Relaxed structures from a DFT study of Ti on Mo's site beside O on S's site in free-standing monolayer 2H-MoS2

They can include metastable forms and reference structures, such as a clean host or a free molecule. Learned potentials proposed many of the starting structures, and made any amorphous part.

A slab (Mo35OS71Ti, charge -1, net moment 1 μB), relaxed in rev-vdW-DF2:
108
Lattice="19.0201 0 0 -9.5101 16.4719 0 0 0 19" pbc="T T F"
S 0.001 1.856 7.818
S 3.168 1.838 7.995
S 6.338 1.834 8.036
S 9.509 1.834 8.044
S 12.681 1.834 8.032
S 15.854 1.838 7.991
S -1.597 4.587 7.979
S 1.599 4.587 7.981
S 4.761 4.58 8.027
S 7.926 4.578 8.046
S 11.093 4.578 8.044
S 14.26 4.58 8.023
S -3.173 7.325 8.024
S 0 7.338 8.006
S 3.173 7.325 8.026
S 6.342 7.324 8.044
S 9.51 7.324 8.05
S 12.678 7.324 8.043
S -4.752 10.064 8.04
S -1.585 10.07 8.031
S 1.585 10.07 8.03
S 4.752 10.063 8.039
S 7.925 10.07 8.046
S 11.095 10.07 8.047
S -6.325 12.802 8.035
S -3.161 12.808 8.035
S -0.001 12.811 8.035
S 3.161 12.807 8.033
S 6.326 12.801 8.032
S 9.511 12.823 8.04
S -7.914 15.549 8.026
S -4.733 15.549 8.02
S 4.733 15.549 8.016
S 7.916 15.55 8.025
S -1.579 15.556 8.036
S 1.578 15.556 8.034
Ti 0 0.113 9.543
Mo -1.521 2.732 9.494
Mo 1.522 2.733 9.495
Mo 0 5.489 9.548
Mo 3.186 0.004 9.567
Mo 6.344 -0.001 9.599
Mo 9.51 0 9.606
Mo 12.676 -0.001 9.595
Mo 15.835 0.005 9.564
Mo 4.733 2.748 9.588
Mo 7.92 2.746 9.609
Mo 11.101 2.746 9.607
Mo 14.287 2.748 9.583
Mo -3.162 5.486 9.579
Mo 3.162 5.486 9.582
Mo 6.335 5.491 9.608
Mo 9.51 5.492 9.615
Mo 12.685 5.491 9.605
Mo -4.749 8.233 9.605
Mo -1.582 8.233 9.589
Mo 1.582 8.233 9.59
Mo 4.749 8.233 9.606
Mo 7.923 8.24 9.615
Mo 11.097 8.24 9.614
Mo -6.332 10.98 9.609
Mo -3.165 10.979 9.604
Mo 0 10.979 9.601
Mo 3.165 10.979 9.604
Mo 6.332 10.98 9.608
Mo 9.51 10.993 9.611
Mo -7.904 13.725 9.595
Mo -4.744 13.726 9.599
Mo -1.581 13.725 9.604
Mo 1.581 13.725 9.603
Mo 4.744 13.726 9.596
Mo 7.904 13.726 9.593
O 0 1.84 10.534
S 3.088 1.838 11.117
S 15.932 1.839 11.114
S -1.552 4.527 11.11
S 1.551 4.527 11.112
S 0 7.298 11.144
S -7.934 15.597 11.113
S 7.933 15.597 11.111
S 6.316 1.832 11.164
S 9.511 1.831 11.174
S 12.706 1.832 11.16
S 4.733 4.57 11.16
S 7.919 4.575 11.178
S 11.103 4.574 11.177
S 14.287 4.569 11.157
S -3.156 7.305 11.16
S 3.155 7.306 11.162
S 6.332 7.32 11.177
S 9.51 7.324 11.182
S 12.688 7.319 11.176
S -4.747 10.062 11.175
S -1.581 10.056 11.166
S 1.581 10.057 11.166
S 4.746 10.063 11.174
S 7.923 10.076 11.178
S 11.097 10.076 11.178
S -6.329 12.816 11.17
S -3.165 12.811 11.172
S 0.001 12.808 11.171
S 3.166 12.812 11.17
S 6.328 12.817 11.168
S 9.509 12.841 11.163
S -4.758 15.566 11.157
S -1.586 15.557 11.172
S 1.587 15.558 11.17
S 4.758 15.566 11.153

A slab (Mo80OS161Ti, charge -1, net moment 1 μB), relaxed in r2SCAN+rVV10:
243
Lattice="28.5506 0 0 -14.2753 24.7256 0 0 0 19" pbc="T T F"
S 0 1.858 7.807
S 3.17 1.838 7.988
S 6.345 1.832 8.042
S 22.206 1.833 8.042
S 25.38 1.839 7.988
S -1.6 4.592 7.975
S 1.6 4.592 7.974
S 4.765 4.583 8.027
S 23.786 4.583 8.028
S -3.177 7.335 8.03
S 0 7.348 8.007
S 3.177 7.335 8.029
S -1.588 10.085 8.044
S 1.588 10.085 8.044
S -11.082 21.049 8.043
S 11.082 21.05 8.043
S 14.275 21.073 8.047
S -12.676 23.799 8.022
S -9.49 23.8 8.024
S 9.49 23.8 8.024
S 12.676 23.799 8.022
S 9.518 1.832 8.066
S 12.69 1.833 8.077
S 15.861 1.833 8.077
S 19.033 1.832 8.066
S 7.933 4.58 8.059
S 11.104 4.58 8.075
S 14.275 4.58 8.081
S 17.447 4.58 8.076
S 20.617 4.58 8.059
S 6.348 7.329 8.055
S 9.518 7.327 8.073
S 12.69 7.327 8.082
S 15.861 7.327 8.082
S 19.032 7.327 8.073
S 22.203 7.329 8.056
S -4.761 10.078 8.058
S 4.761 10.078 8.058
S 7.932 10.075 8.071
S 11.104 10.074 8.08
S 14.275 10.074 8.084
S 17.447 10.074 8.081
S 20.618 10.075 8.072
S -6.345 12.822 8.071
S -3.173 12.826 8.064
S 0 12.828 8.06
S 3.173 12.826 8.064
S 6.345 12.822 8.071
S 9.517 12.821 8.078
S 12.689 12.822 8.081
S 15.861 12.822 8.081
S 19.033 12.821 8.078
S -7.927 15.566 8.073
S -4.756 15.568 8.072
S -1.585 15.57 8.07
S 1.585 15.57 8.07
S 4.756 15.568 8.072
S 7.927 15.566 8.073
S 11.102 15.569 8.075
S 14.275 15.57 8.075
S 17.449 15.569 8.075
S -9.508 18.309 8.065
S -6.336 18.311 8.069
S -3.168 18.314 8.073
S 0 18.315 8.074
S 3.168 18.314 8.073
S 6.336 18.311 8.069
S 9.508 18.309 8.064
S 12.688 18.317 8.063
S 15.863 18.317 8.063
S -7.913 21.054 8.054
S -4.748 21.058 8.067
S -1.583 21.061 8.074
S 1.583 21.061 8.074
S 4.748 21.058 8.067
S 7.913 21.054 8.054
S -6.33 23.806 8.054
S -3.166 23.809 8.071
S 0 23.81 8.076
S 3.166 23.809 8.071
S 6.33 23.806 8.054
Ti 0 0.121 9.525
Mo -1.521 2.734 9.473
Mo 1.522 2.734 9.473
Mo 0 5.492 9.532
Mo 3.186 0.007 9.552
Mo 6.348 -0.002 9.595
Mo 9.518 -0.001 9.619
Mo 12.689 0 9.631
Mo 15.861 0 9.631
Mo 19.033 -0.001 9.62
Mo 22.202 -0.002 9.595
Mo 25.365 0.007 9.553
Mo 4.733 2.749 9.574
Mo 7.92 2.747 9.61
Mo 11.099 2.747 9.628
Mo 14.275 2.747 9.634
Mo 17.452 2.747 9.629
Mo 20.631 2.747 9.611
Mo 23.818 2.749 9.575
Mo -3.163 5.489 9.568
Mo 3.163 5.489 9.568
Mo 6.336 5.493 9.603
Mo 9.512 5.493 9.625
Mo 12.687 5.494 9.635
Mo 15.863 5.494 9.635
Mo 19.039 5.493 9.625
Mo 22.214 5.493 9.604
Mo -4.752 8.239 9.604
Mo -1.583 8.24 9.583
Mo 1.583 8.24 9.582
Mo 4.752 8.239 9.604
Mo 7.926 8.241 9.622
Mo 11.1 8.242 9.634
Mo 14.275 8.242 9.638
Mo 17.45 8.242 9.635
Mo 20.625 8.241 9.623
Mo -6.341 10.988 9.623
Mo -3.17 10.988 9.611
Mo 0 10.989 9.605
Mo 3.17 10.988 9.611
Mo 6.341 10.988 9.623
Mo 9.515 10.989 9.632
Mo 12.688 10.991 9.638
Mo 15.862 10.991 9.638
Mo 19.036 10.989 9.633
Mo -7.928 13.736 9.63
Mo -4.756 13.735 9.625
Mo -1.585 13.736 9.621
Mo 1.585 13.736 9.621
Mo 4.756 13.735 9.625
Mo 7.928 13.736 9.63
Mo 11.102 13.739 9.633
Mo 14.275 13.741 9.635
Mo 17.449 13.739 9.634
Mo -9.512 16.484 9.627
Mo -6.34 16.482 9.628
Mo -3.17 16.482 9.628
Mo 0 16.483 9.628
Mo 3.17 16.482 9.628
Mo 6.34 16.483 9.628
Mo 9.513 16.484 9.627
Mo 12.688 16.491 9.626
Mo 15.862 16.491 9.626
Mo -11.094 19.232 9.613
Mo -7.923 19.23 9.619
Mo -4.754 19.229 9.626
Mo -1.584 19.23 9.63
Mo 1.585 19.23 9.63
Mo 4.754 19.229 9.626
Mo 7.923 19.23 9.619
Mo 11.094 19.232 9.613
Mo 14.275 19.246 9.611
Mo -12.665 21.979 9.585
Mo -9.504 21.979 9.597
Mo -6.337 21.977 9.615
Mo -3.169 21.977 9.627
Mo 0 21.978 9.631
Mo 3.169 21.977 9.627
Mo 6.337 21.977 9.615
Mo 9.504 21.979 9.597
Mo 12.665 21.979 9.585
O 0 1.843 10.506
S 3.082 1.84 11.089
S 6.309 1.833 11.146
S 22.242 1.833 11.147
S 25.469 1.84 11.089
S -1.548 4.526 11.083
S 1.549 4.526 11.082
S 4.728 4.569 11.137
S 23.822 4.569 11.138
S -3.154 7.306 11.142
S 0 7.299 11.121
S 3.154 7.306 11.141
S 14.275 21.101 11.143
S -9.526 23.823 11.137
S 9.526 23.823 11.137
S -12.701 23.855 11.087
S 12.701 23.855 11.087
S 9.501 1.832 11.174
S 12.684 1.831 11.186
S 15.866 1.831 11.186
S 19.05 1.831 11.175
S 7.912 4.574 11.168
S 11.094 4.577 11.185
S 14.275 4.578 11.19
S 17.456 4.577 11.185
S 20.639 4.574 11.169
S 6.329 7.318 11.165
S 9.507 7.323 11.183
S 12.686 7.325 11.191
S 15.865 7.325 11.192
S 19.044 7.323 11.183
S 22.222 7.318 11.166
S -4.748 10.063 11.168
S -1.581 10.059 11.155
S 1.581 10.059 11.155
S 4.748 10.063 11.168
S 7.923 10.069 11.181
S 11.099 10.073 11.19
S 14.275 10.075 11.193
S 17.452 10.074 11.19
S 20.628 10.07 11.182
S -6.339 12.817 11.182
S -3.168 12.813 11.175
S 0 12.811 11.171
S 3.168 12.813 11.175
S 6.339 12.817 11.182
S 9.514 12.822 11.187
S 12.688 12.826 11.191
S 15.862 12.826 11.191
S 19.037 12.822 11.188
S -7.927 15.569 11.184
S -4.755 15.565 11.183
S -1.585 15.563 11.182
S 1.585 15.563 11.182
S 4.755 15.565 11.183
S 7.928 15.569 11.184
S 11.102 15.577 11.184
S 14.275 15.58 11.184
S 17.448 15.577 11.184
S -9.513 18.322 11.176
S -6.342 18.317 11.181
S -3.171 18.314 11.184
S 0 18.313 11.186
S 3.171 18.314 11.184
S 6.342 18.317 11.181
S 9.513 18.322 11.176
S 12.689 18.334 11.171
S 15.861 18.334 11.171
S -11.093 21.075 11.154
S -7.929 21.069 11.167
S -4.759 21.064 11.179
S -1.586 21.062 11.186
S 1.586 21.062 11.186
S 4.759 21.064 11.179
S 7.929 21.069 11.167
S 11.093 21.075 11.154
S -6.352 23.813 11.166
S -3.176 23.81 11.182
S 0 23.81 11.187
S 3.176 23.81 11.182
S 6.352 23.813 11.166

A slab (Mo35OS71Ti, charge -2), relaxed in rev-vdW-DF2:
108
Lattice="19.0201 0 0 -9.5101 16.4719 0 0 0 19" pbc="T T F"
S 0.001 1.841 7.819
S 3.163 1.838 7.994
S 6.335 1.831 8.035
S 9.509 1.831 8.044
S 12.685 1.831 8.031
S 15.858 1.839 7.99
S -1.593 4.58 7.981
S 1.594 4.58 7.983
S 4.756 4.579 8.028
S 7.924 4.576 8.047
S 11.095 4.577 8.046
S 14.264 4.58 8.025
S -3.17 7.324 8.027
S 0 7.335 8.01
S 3.171 7.323 8.029
S 6.339 7.324 8.046
S 12.68 7.325 8.045
S -4.752 10.067 8.041
S -1.585 10.07 8.033
S 1.584 10.069 8.033
S 4.752 10.066 8.041
S 7.923 10.07 8.047
S 11.097 10.07 8.048
S -6.336 12.809 8.031
S -3.166 12.808 8.036
S -0.001 12.81 8.036
S 3.165 12.808 8.034
S 6.336 12.808 8.028
S 9.511 12.813 8.034
S -4.745 15.549 8.015
S 4.746 15.549 8.011
S -7.93 15.551 8
S -1.583 15.554 8.036
S 1.581 15.554 8.034
S 7.932 15.552 7.998
S 9.51 7.324 8.052
Ti 0 0.097 9.521
Mo -1.516 2.725 9.496
Mo 1.516 2.725 9.498
Mo 3.173 0.005 9.56
Mo 15.847 0.006 9.557
Mo 4.732 2.748 9.586
Mo 7.918 2.743 9.609
Mo 11.102 2.743 9.607
Mo 14.288 2.748 9.582
Mo -3.157 5.484 9.582
Mo 0 5.486 9.553
Mo 3.158 5.484 9.585
Mo 6.333 5.49 9.609
Mo 9.51 5.49 9.615
Mo 12.688 5.49 9.606
Mo -4.747 8.234 9.606
Mo -1.581 8.234 9.592
Mo 1.581 8.233 9.593
Mo 4.747 8.234 9.608
Mo 7.922 8.239 9.616
Mo 11.099 8.239 9.615
Mo -6.331 10.986 9.609
Mo -3.165 10.98 9.605
Mo 0 10.98 9.602
Mo 3.165 10.98 9.604
Mo 6.331 10.986 9.608
Mo 9.51 10.989 9.609
Mo -7.922 13.726 9.589
Mo -4.752 13.727 9.597
Mo -1.583 13.724 9.604
Mo 1.583 13.724 9.602
Mo 4.752 13.728 9.594
Mo 7.921 13.726 9.588
Mo -3.174 16.466 9.597
Mo 0 16.469 9.605
Mo 3.174 16.467 9.593
O 0 1.838 10.553
S 3.085 1.833 11.113
S 15.934 1.834 11.11
S -1.55 4.52 11.118
S 1.549 4.52 11.119
S 0 7.296 11.147
S -7.96 15.611 11.121
S 4.776 15.568 11.15
S 7.96 15.611 11.119
S 6.311 1.828 11.162
S 9.511 1.827 11.172
S 12.71 1.828 11.158
S 4.73 4.567 11.16
S 7.917 4.572 11.177
S 11.104 4.571 11.175
S 14.29 4.566 11.157
S -3.154 7.304 11.162
S 3.154 7.305 11.164
S 6.33 7.32 11.178
S 9.511 7.324 11.181
S 12.69 7.319 11.176
S -4.748 10.066 11.175
S -1.581 10.058 11.168
S 1.581 10.058 11.168
S 4.748 10.067 11.175
S 7.922 10.078 11.177
S 11.098 10.077 11.177
S -6.343 12.828 11.169
S -3.171 12.814 11.17
S 0.001 12.809 11.171
S 3.172 12.815 11.168
S 6.342 12.829 11.167
S 9.509 12.837 11.161
S -4.776 15.567 11.154
S -1.591 15.556 11.169
S 1.592 15.557 11.167

A slab (Mo80OS161Ti, charge -2), relaxed in r2SCAN+rVV10:
243
Lattice="28.5506 0 0 -14.2753 24.7256 0 0 0 19" pbc="T T F"
S 0 1.844 7.808
S 3.165 1.84 7.987
S 6.339 1.83 8.039
S 22.212 1.83 8.04
S 25.386 1.84 7.987
S -1.595 4.585 7.978
S 1.595 4.585 7.977
S 4.759 4.583 8.029
S 23.792 4.583 8.029
S -3.173 7.332 8.034
S 0 7.345 8.013
S 3.173 7.332 8.034
S -1.587 10.084 8.048
S 1.587 10.085 8.048
S -11.096 21.058 8.037
S 11.096 21.058 8.037
S 14.275 21.062 8.038
S -12.694 23.803 7.996
S -9.505 23.8 8.017
S 9.505 23.8 8.018
S 12.694 23.803 7.996
S 9.514 1.83 8.064
S 12.689 1.83 8.076
S 15.862 1.83 8.076
S 19.037 1.829 8.065
S 7.928 4.578 8.059
S 11.102 4.578 8.074
S 14.275 4.578 8.08
S 17.449 4.578 8.075
S 20.622 4.578 8.06
S 6.343 7.329 8.057
S 9.515 7.326 8.074
S 12.689 7.326 8.082
S 15.862 7.326 8.082
S 19.035 7.326 8.074
S 22.207 7.329 8.058
S -4.758 10.077 8.061
S 4.758 10.077 8.061
S 7.93 10.075 8.073
S 11.102 10.075 8.081
S 14.275 10.075 8.084
S 17.448 10.075 8.081
S 20.621 10.075 8.073
S -6.343 12.822 8.073
S -3.172 12.826 8.067
S 0 12.828 8.063
S 3.172 12.826 8.067
S 6.343 12.823 8.074
S 9.516 12.823 8.079
S 12.689 12.824 8.082
S 15.862 12.824 8.082
S 19.035 12.822 8.079
S -7.927 15.568 8.074
S -4.755 15.568 8.073
S -1.585 15.57 8.072
S 1.585 15.57 8.072
S 4.755 15.568 8.074
S 7.927 15.568 8.075
S 11.101 15.571 8.075
S 14.275 15.573 8.076
S 17.45 15.571 8.075
S -9.51 18.314 8.063
S -6.337 18.312 8.069
S -3.168 18.313 8.073
S 0 18.314 8.075
S 3.168 18.313 8.074
S 6.337 18.312 8.069
S 9.51 18.314 8.064
S 12.686 18.318 8.063
S 15.865 18.318 8.062
S -7.921 21.055 8.053
S -4.751 21.057 8.066
S -1.583 21.06 8.074
S 1.584 21.06 8.074
S 4.751 21.058 8.067
S 7.921 21.055 8.053
S -6.337 23.804 8.052
S -3.169 23.807 8.069
S 0 23.808 8.075
S 3.169 23.807 8.07
S 6.338 23.804 8.053
Mo 3.174 0.008 9.545
Mo 25.377 0.008 9.545
Ti 0 0.102 9.503
Mo -1.515 2.726 9.477
Mo 1.515 2.726 9.477
Mo 0 5.489 9.538
Mo 4.73 2.749 9.572
Mo 7.916 2.743 9.608
Mo 11.097 2.744 9.626
Mo 14.275 2.745 9.632
Mo 17.454 2.744 9.627
Mo 20.635 2.743 9.61
Mo 23.82 2.749 9.573
Mo -3.157 5.487 9.572
Mo 3.157 5.487 9.571
Mo 6.332 5.492 9.604
Mo 9.509 5.491 9.624
Mo 12.686 5.492 9.634
Mo 15.864 5.492 9.634
Mo 19.042 5.491 9.625
Mo 22.218 5.492 9.604
Mo -4.749 8.238 9.607
Mo -1.582 8.24 9.587
Mo 1.582 8.24 9.587
Mo 4.749 8.238 9.607
Mo 7.923 8.24 9.623
Mo 11.099 8.241 9.634
Mo 14.275 8.241 9.638
Mo 17.452 8.241 9.634
Mo 20.627 8.24 9.624
Mo -6.339 10.988 9.625
Mo -3.169 10.989 9.614
Mo 0 10.99 9.609
Mo 3.169 10.989 9.614
Mo 6.339 10.988 9.625
Mo 9.513 10.99 9.633
Mo 12.688 10.991 9.638
Mo 15.863 10.991 9.638
Mo 19.038 10.99 9.633
Mo -7.927 13.738 9.631
Mo -4.755 13.736 9.627
Mo -1.585 13.737 9.624
Mo 1.585 13.737 9.624
Mo 4.755 13.736 9.627
Mo 7.927 13.738 9.631
Mo 11.1 13.741 9.634
Mo 14.275 13.742 9.635
Mo 17.45 13.741 9.634
Mo -9.512 16.488 9.627
Mo -6.34 16.484 9.628
Mo -3.169 16.483 9.629
Mo 0 16.483 9.629
Mo 3.17 16.483 9.629
Mo 6.34 16.484 9.629
Mo 9.512 16.488 9.627
Mo 12.687 16.492 9.626
Mo 15.864 16.492 9.626
Mo -11.095 19.24 9.611
Mo -7.925 19.231 9.618
Mo -4.754 19.229 9.625
Mo -1.585 19.229 9.63
Mo 1.585 19.229 9.63
Mo 4.754 19.229 9.626
Mo 7.925 19.231 9.618
Mo 11.095 19.24 9.611
Mo 14.275 19.243 9.608
Mo -12.687 21.979 9.578
Mo -9.515 21.981 9.592
Mo -6.342 21.976 9.612
Mo -3.171 21.976 9.626
Mo 0 21.976 9.63
Mo 3.171 21.976 9.626
Mo 6.342 21.976 9.613
Mo 9.515 21.981 9.593
Mo 12.687 21.979 9.579
Mo -7.937 24.72 9.591
Mo -4.762 24.722 9.617
Mo -1.587 24.723 9.629
Mo 1.587 24.723 9.629
Mo 4.762 24.722 9.618
Mo 7.937 24.72 9.592
O 0 1.841 10.522
S 3.08 1.835 11.085
S 6.303 1.828 11.143
S 22.248 1.828 11.144
S 25.471 1.835 11.086
S -1.546 4.518 11.091
S 1.546 4.518 11.09
S 4.725 4.565 11.138
S 23.826 4.566 11.138
S -3.151 7.303 11.145
S 0 7.296 11.125
S 3.151 7.303 11.144
S 14.275 21.096 11.142
S -9.544 23.824 11.132
S 9.545 23.824 11.133
S -12.726 23.87 11.094
S 12.727 23.87 11.094
S 9.497 1.828 11.171
S 12.683 1.829 11.184
S 15.867 1.829 11.184
S 19.054 1.828 11.172
S 7.908 4.571 11.167
S 11.092 4.574 11.183
S 14.275 4.575 11.188
S 17.458 4.574 11.183
S 20.642 4.571 11.168
S 6.326 7.316 11.166
S 9.505 7.321 11.182
S 12.685 7.323 11.19
S 15.866 7.324 11.19
S 19.046 7.321 11.182
S 22.225 7.316 11.167
S -4.747 10.063 11.171
S -1.581 10.059 11.159
S 1.581 10.059 11.159
S 4.747 10.063 11.171
S 7.921 10.069 11.182
S 11.098 10.073 11.19
S 14.275 10.075 11.192
S 17.453 10.073 11.19
S 20.63 10.069 11.182
S -6.338 12.818 11.183
S -3.168 12.814 11.177
S 0 12.813 11.174
S 3.168 12.814 11.178
S 6.338 12.818 11.183
S 9.513 12.823 11.188
S 12.688 12.827 11.19
S 15.863 12.828 11.19
S 19.038 12.824 11.188
S -7.928 15.572 11.184
S -4.755 15.567 11.184
S -1.585 15.564 11.183
S 1.585 15.564 11.184
S 4.755 15.567 11.184
S 7.928 15.572 11.184
S 11.101 15.58 11.184
S 14.275 15.583 11.183
S 17.449 15.58 11.183
S -9.516 18.328 11.174
S -6.344 18.319 11.18
S -3.172 18.315 11.184
S 0 18.314 11.186
S 3.172 18.315 11.185
S 6.344 18.319 11.18
S 9.516 18.328 11.175
S 12.688 18.338 11.169
S 15.863 18.337 11.169
S -11.109 21.087 11.152
S -7.938 21.072 11.162
S -4.763 21.064 11.177
S -1.588 21.062 11.185
S 1.588 21.062 11.185
S 4.763 21.064 11.178
S 7.938 21.072 11.163
S 11.11 21.087 11.152
S -6.361 23.811 11.162
S -3.18 23.809 11.179
S 0 23.809 11.185
S 3.18 23.809 11.18
S 6.362 23.811 11.163
